Relaxed structures from a DFT study of interstitial Cu in Al2O3 (R-3c)

They can include metastable forms and reference structures, such as a clean host or a free molecule. Learned potentials proposed many of the starting structures, and made any amorphous part.

A periodic cell (Al152CuO228, charge +1), relaxed in r2SCAN:
381
Lattice="4.7594 8.2436 12.996 -4.7594 8.2436 -12.996 -11.8986 6.8697 8.664" pbc="T T T"
Al -4.76 8.242 -11.068
Al -7.138 9.618 -10.586
O -4.031 6.98 -9.746
O -4.03 9.505 -9.745
Al -9.518 10.992 -8.912
Al -4.761 8.245 -8.422
O -3.108 5.606 -7.58
O -3.113 8.134 -7.578
O -5.487 9.729 -7.584
O -8.061 10.992 -7.586
O -3.302 10.991 -7.579
O -10.249 12.254 -7.586
Al -7.137 9.62 -6.749
Al -2.398 6.881 -6.255
Al -9.518 10.992 -6.269
Al -4.756 10.992 -6.259
O -4.036 6.759 -5.414
O -6.407 8.355 -5.419
O -8.596 9.618 -5.424
O -3.836 9.617 -5.415
O -6.406 10.879 -5.425
O -8.79 12.478 -5.424
O -4.03 12.477 -5.415
O -10.977 13.742 -5.423
Al -2.394 4.121 -4.566
Al -4.758 8.245 -4.575
Al -11.902 12.367 -4.593
Al -7.134 12.368 -4.595
Al -2.38 12.365 -4.574
Al -4.764 5.497 -4.089
Al -7.129 9.609 -4.108
Al -2.38 9.619 -4.09
Al -14.282 13.736 -4.09
Al -4.755 13.742 -4.093
Al -9.515 13.753 -4.107
O -8.06 8.24 -3.26
O -5.487 9.506 -3.253
O -7.858 11.105 -3.282
O -10.446 12.373 -3.281
O -5.678 12.367 -3.256
O -12.629 13.629 -3.254
O -7.864 13.632 -3.26
O -10.247 15.227 -3.252
O -3.111 5.385 -3.248
O -5.488 6.982 -3.249
O -3.301 8.243 -3.249
O -3.107 11.102 -3.25
O -3.108 13.628 -3.249
O -15.007 15.222 -3.245
Al -9.518 10.992 -2.541
Al -7.137 6.869 -2.413
Al -2.385 6.871 -2.403
Al -4.755 10.991 -2.415
Al -11.898 15.115 -2.411
Al -7.138 15.118 -2.414
Al -2.385 4.123 -1.916
Al -4.755 8.243 -1.929
Al -11.912 12.374 -1.947
Al -7.124 12.373 -1.949
Al -2.377 12.366 -1.925
Al -14.279 16.488 -1.915
O -1.461 2.747 -1.076
O -4.033 4.011 -1.082
O -1.653 5.608 -1.079
O -3.839 6.87 -1.083
O -6.407 8.13 -1.086
O -1.652 8.132 -1.082
O -8.768 9.729 -1.141
O -4.029 9.729 -1.084
O -10.989 10.973 -1.141
O -6.212 10.993 -1.099
O -1.457 10.991 -1.084
O -13.546 12.252 -1.081
O -8.8 12.274 -1.141
O -4.028 12.255 -1.086
O -6.413 13.849 -1.082
O -11.172 13.854 -1.098
O -1.65 13.851 -1.083
O -13.358 15.113 -1.081
O -8.595 15.119 -1.086
O -3.837 15.114 -1.084
O -11.169 16.378 -1.081
Al -7.114 9.611 -0.261
Al -9.524 13.765 -0.26
Al -4.76 5.495 -0.242
Al -2.376 9.617 -0.242
Al -14.283 13.74 -0.244
Al -4.754 13.743 -0.246
Al -9.519 10.992 -0.023
Al -7.136 6.866 0.239
Al -2.382 6.869 0.244
Al -4.746 10.993 0.234
Al -0.001 10.992 0.242
Al -11.906 15.124 0.237
Al -7.135 15.119 0.238
Al -2.376 15.115 0.242
Al -0.006 2.746 0.264
O -10.441 9.554 1.014
O -7.813 10.913 1.013
O -10.303 12.509 1.014
O -0.924 1.372 1.089
O -3.11 2.637 1.084
O -5.489 4.234 1.082
O -0.733 4.235 1.093
O -3.303 5.497 1.083
O -5.489 6.76 1.082
O -0.732 6.759 1.087
O -7.868 8.368 1.086
O -3.104 8.355 1.082
O -5.67 9.612 1.082
O -0.921 9.618 1.083
O -12.617 10.873 1.087
O -3.105 10.881 1.082
O -5.469 12.481 1.078
O -0.727 12.476 1.083
O -8.072 13.734 1.085
O -3.296 13.743 1.084
O -12.833 13.753 1.08
O -10.248 15.015 1.083
O -5.488 15.002 1.083
O -0.727 15.002 1.083
O -12.629 16.601 1.085
O -7.868 16.599 1.082
O -3.109 16.598 1.082
O -10.443 17.866 1.083
Al -2.384 4.122 1.927
Al -9.517 8.188 1.92
Al -4.741 8.232 1.923
Al -0.004 8.244 1.928
Al -11.949 12.391 1.92
Al -7.091 12.397 1.918
Al -2.375 12.365 1.924
Al -14.279 16.49 1.925
Al -9.517 16.51 1.923
Al -4.758 16.492 1.922
Cu -9.519 10.992 2.166
Al -4.759 5.493 2.407
Al -0.002 5.494 2.418
Al -11.948 9.586 2.414
Al -7.089 9.593 2.412
Al -2.377 9.62 2.408
Al 0 13.739 2.408
Al -9.522 13.796 2.413
Al -4.738 13.75 2.408
Al -11.902 17.863 2.41
Al -7.136 17.864 2.406
O -3.838 4.122 3.247
O -6.41 5.382 3.247
O -8.79 6.969 3.249
O -4.026 6.979 3.247
O -10.967 8.25 3.247
O -1.46 8.245 3.249
O -4.032 9.507 3.248
O -6.421 11.11 3.245
O -1.651 11.104 3.249
O -13.368 12.371 3.25
O -3.837 12.366 3.249
O 0.922 12.365 3.249
O -11.17 13.615 3.246
O -6.399 13.635 3.248
O -1.65 13.627 3.249
O -4.025 15.229 3.249
O -10.976 16.486 3.249
O -6.215 16.49 3.247
O -1.457 16.486 3.25
O -8.79 17.755 3.247
O -4.03 17.751 3.247
O -1.651 2.859 3.25
O 0.922 4.121 3.254
O -1.652 5.385 3.252
O 0.726 6.981 3.251
O -6.206 8.231 3.252
O -8.735 9.475 3.319
O 0.727 9.506 3.251
O -11.226 11.07 3.319
O -8.597 12.43 3.318
O -13.549 15.224 3.25
O -8.784 15.242 3.252
O -13.549 17.749 3.251
O -11.171 19.346 3.25
Al -0.002 2.747 4.091
Al -7.133 6.859 4.095
Al -2.378 6.869 4.09
Al -4.753 10.993 4.093
Al -0.002 10.991 4.09
Al -11.902 15.118 4.093
Al -7.132 15.125 4.094
Al -2.376 15.114 4.09
Al -9.521 19.235 4.091
Al -9.519 10.991 4.355
Al -2.378 4.123 4.573
Al -9.514 8.218 4.593
Al -4.755 8.243 4.576
Al -0.004 8.244 4.574
Al -11.924 12.372 4.593
Al -7.12 12.383 4.591
Al -2.378 12.366 4.574
Al -9.52 16.491 4.576
Al -4.754 16.49 4.571
Al -11.901 20.607 4.576
O -0.729 4.011 5.414
O -7.869 5.606 5.413
O -3.109 5.608 5.413
O 1.649 5.607 5.417
O -10.443 6.864 5.418
O -5.681 6.87 5.413
O -0.923 6.871 5.414
O -7.866 8.129 5.43
O -3.109 8.134 5.415
O 1.645 8.128 5.416
O -5.493 9.732 5.413
O -0.73 9.73 5.415
O -12.826 10.991 5.431
O -3.303 10.992 5.415
O 1.457 10.991 5.416
O -5.483 12.256 5.417
O -0.729 12.254 5.415
O -12.631 13.853 5.418
O -7.867 13.855 5.43
O -3.107 13.851 5.413
O -10.44 15.108 5.413
O -5.679 15.114 5.413
O -0.92 15.112 5.415
O -12.627 16.374 5.415
O -7.869 16.377 5.413
O -3.106 16.376 5.413
O -10.249 17.971 5.415
O -5.488 17.972 5.41
O -12.821 19.234 5.416
O -8.063 19.234 5.413
O -10.249 20.496 5.414
O -10.238 9.709 5.474
O -8.05 11.011 5.473
O -10.271 12.254 5.473
Al -4.759 5.495 6.247
Al -7.138 17.861 6.247
Al -0.001 5.496 6.254
Al -11.915 9.61 6.281
Al -7.126 9.609 6.28
Al -2.38 9.618 6.256
Al -4.753 13.744 6.258
Al -0.003 13.737 6.256
Al -9.518 13.755 6.28
Al -11.9 17.861 6.257
Al -7.14 6.869 6.743
Al -2.379 6.872 6.737
Al 2.378 6.866 6.743
Al -4.756 10.994 6.745
Al -0.005 10.992 6.741
Al -11.902 15.115 6.745
Al -7.138 15.113 6.742
Al -2.376 15.114 6.737
Al -9.522 19.232 6.737
Al -9.52 10.991 6.873
O -1.456 5.499 7.575
O -8.791 6.756 7.584
O -4.031 6.762 7.577
O 0.729 6.759 7.582
O -11.174 8.352 7.592
O -6.409 8.355 7.586
O -1.653 8.356 7.581
O -8.592 9.61 7.613
O -3.839 9.619 7.581
O 0.915 9.615 7.58
O -11.18 10.879 7.614
O -6.406 10.88 7.592
O -1.653 10.881 7.581
O -8.786 12.485 7.613
O -4.029 12.478 7.582
O 0.725 12.477 7.582
O -10.978 13.743 7.592
O -6.215 13.74 7.583
O -1.459 13.74 7.581
O -8.79 15.003 7.586
O -4.028 15.001 7.575
O -11.17 16.597 7.581
O -6.412 16.597 7.573
O -8.599 17.859 7.578
O -11.17 19.123 7.581
O -6.411 19.123 7.572
O -8.793 20.719 7.576
O -10.977 21.981 7.582
Al -9.524 8.23 8.439
Al -4.756 8.247 8.422
Al -0.004 8.242 8.422
Al -11.909 12.374 8.44
Al -7.126 12.37 8.439
Al -2.379 12.366 8.423
Al -9.523 16.488 8.423
Al -4.759 16.484 8.402
Al -11.9 20.607 8.422
Al -7.136 9.616 8.926
Al -2.379 9.62 8.906
Al 2.374 9.615 8.911
Al -9.52 13.743 8.926
Al -4.755 13.739 8.905
Al -7.153 17.857 8.89
O -0.729 6.98 9.746
O -3.302 8.246 9.746
O 1.457 8.243 9.748
O -0.73 9.506 9.747
O -3.109 11.104 9.747
O 1.648 11.102 9.75
O -0.923 12.366 9.748
O -3.109 13.63 9.747
O -5.488 15.224 9.742
O -8.063 16.487 9.745
O -10.249 17.749 9.746
O -5.492 17.742 9.715
O -7.872 19.347 9.736
O -10.44 20.608 9.748
O -8.061 8.241 9.756
O -10.249 9.505 9.757
O -5.486 9.508 9.752
O -7.868 11.104 9.757
O -10.442 12.366 9.757
O -5.679 12.368 9.751
O -7.867 13.63 9.756
O -10.25 15.226 9.753
Al 2.378 6.869 10.589
Al -9.52 10.992 10.601
Al -4.757 10.995 10.591
Al -0.003 10.991 10.589
Al -7.141 15.114 10.586
Al -9.523 19.233 10.583
Al -4.761 16.472 11.048
Al 0.001 8.245 11.072
Al -4.759 8.251 11.07
Al -7.141 12.366 11.081
Al -2.379 12.366 11.072
Al -9.525 16.483 11.07
O -1.651 8.132 11.912
O 3.108 8.133 11.914
O -8.79 9.729 11.918
O -4.03 9.731 11.914
O 0.728 9.729 11.913
O -6.216 10.993 11.915
O -1.458 10.993 11.912
O -8.791 12.255 11.919
O -4.029 12.256 11.913
O -6.41 13.85 11.915
O -1.652 13.853 11.913
O -8.599 15.113 11.916
O -3.838 15.119 11.915
O -6.412 16.372 11.898
O -8.795 17.971 11.911
Al -7.158 17.844 12.737
Al -7.139 9.622 12.757
Al -2.378 9.62 12.753
Al 2.375 9.616 12.758
Al -9.524 13.737 12.757
Al -4.759 13.736 12.752
Al -9.521 10.991 13.244
Al -4.758 10.992 13.238
Al 0 10.992 13.238
Al -7.146 15.102 13.234
Al -9.526 19.234 13.236
O -0.922 9.618 14.077
O -7.87 10.88 14.082
O -3.108 10.881 14.078
O -5.489 12.472 14.082
O -8.064 13.737 14.081
O -3.302 13.741 14.079
O -5.495 14.985 14.076
O -7.88 16.592 14.081
Al -7.142 12.363 14.922
Al -2.377 12.364 14.918
Al -9.541 16.477 14.921
Al -4.762 13.717 15.405
O -1.65 11.103 16.242
O -8.597 12.365 16.247
O -3.836 12.361 16.245
O -6.411 13.628 16.246
O -8.791 15.225 16.246
O -8.81 17.746 16.25
Al -7.143 15.108 17.09
Al -2.38 12.361 17.568
O -7.868 13.851 18.412
O -7.866 16.378 18.41
Al -4.76 13.733 19.255
Al -7.141 15.109 19.743
